Relaxed structures: Cmcm HfTe5(010) on P-6m2 LiPd(10-10)

1 cell of HfTe5(010) on 5 of LiPd(10-10), with [100] along [0001]; the film is strained by +3.3% and +0.7% in the plane and −0.9% along its normal. The learned potential PET-MAD placed the film on the substrate, for up to three pairs of terminations. DFT then relaxed up to 6 Å on each side of the interface, with the rest of the substrate held and the rest of the film rigid, and the same atoms of each slab alone.

The interface (4 Hf, 25 Li, 25 Pd and 20 Te atoms), relaxed in r2SCAN+rVV10:
74
Lattice="0 4.1274 0 -13.8011 0 0 0 0 38.4" pbc="T T F"
Li -11.048 4.125 7.157
Li -8.288 4.125 7.157
Li -5.528 4.125 7.157
Li -2.768 4.125 7.157
Li -0.007 4.125 7.157
Pd -12.428 2.061 8.114
Pd -9.668 2.061 8.114
Pd -6.907 2.061 8.114
Pd -4.147 2.061 8.114
Pd -1.387 2.061 8.114
Li -12.417 4.127 9.634
Li -9.657 4.127 9.634
Li -6.896 4.127 9.634
Li -4.136 4.127 9.634
Li -1.376 4.127 9.634
Pd -11.041 2.063 10.473
Pd -8.281 2.063 10.473
Pd -5.521 2.063 10.473
Pd -2.761 2.063 10.473
Pd 0 2.063 10.473
Li -11.041 0 12.044
Li -8.281 0 12.044
Li -5.52 0 12.044
Li -2.76 0 12.044
Li 0 0 12.044
Pd -12.443 2.064 12.802
Pd -9.658 2.064 12.803
Pd -6.872 2.066 12.848
Pd -4.134 2.065 12.866
Pd -1.383 2.064 12.902
Li -12.599 0 14.327
Li -9.689 0 14.43
Li -6.863 0.011 14.52
Li -4.098 0.004 14.518
Li -1.353 0.002 14.719
Pd -11.059 2.051 15.091
Pd -8.291 2.082 15.131
Pd -13.778 2.067 15.251
Pd -5.502 2.074 15.265
Pd -2.773 2.066 15.267
Li -11.574 4.088 16.499
Li -8.492 0.053 16.802
Li -5.461 0.016 16.965
Li -2.696 4.121 17.172
Pd -9.751 2.138 17.489
Pd -6.992 2.095 17.533
Pd -12.428 2.004 17.568
Pd -1.296 2.045 17.567
Pd -4.105 2.069 17.715
Li -13.745 4.087 18.432
Te -10.681 0.08 18.921
Te -7.1 0.028 19.157
Te -2.347 2.062 19.979
Hf -8.89 2.097 20.282
Te -13.332 0.022 21.119
Te -4.548 0.028 21.143
Te -11.344 2.134 22.035
Te -6.473 2.071 22.174
Hf -2.029 0.024 22.527
Te -9.051 0.026 22.553
Te -3.412 2.084 24.097
Te -0.665 2.092 24.105
Te -10.308 2.077 26.189
Te -7.561 2.091 26.185
Te -2.056 0.027 27.591
Hf -8.931 0.021 27.836
Te -13.265 2.09 28.214
Te -4.589 2.099 28.212
Te -11.504 0.031 29.344
Te -6.347 0.03 29.337
Hf -2.033 2.093 29.746
Te -8.95 2.08 29.996
Te -3.409 0.031 31.398
Te -0.663 0.026 31.405

The strained slab of Cmcm HfTe5(010) alone (4 Hf and 20 Te atoms), relaxed in r2SCAN+rVV10:
24
Lattice="0 4.1274 0 -13.8011 0 0 0 0 25.6" pbc="T T F"
Te -10.317 0.037 6.504
Te -7.572 0.035 6.502
Te -2.039 2.093 7.947
Hf -8.943 2.099 8.142
Te -13.297 0.036 8.587
Te -4.583 0.031 8.579
Te -11.483 2.101 9.693
Te -6.399 2.097 9.684
Hf -2.042 0.028 10.12
Te -8.941 0.034 10.317
Te -3.419 2.087 11.753
Te -0.671 2.094 11.762
Te -10.315 2.079 13.845
Te -7.568 2.093 13.841
Te -2.062 0.029 15.247
Hf -8.937 0.023 15.492
Te -13.271 2.092 15.87
Te -4.596 2.102 15.868
Te -11.51 0.033 17
Te -6.353 0.033 16.993
Hf -2.04 2.095 17.402
Te -8.956 2.083 17.652
Te -3.415 0.034 19.054
Te -0.669 0.029 19.061
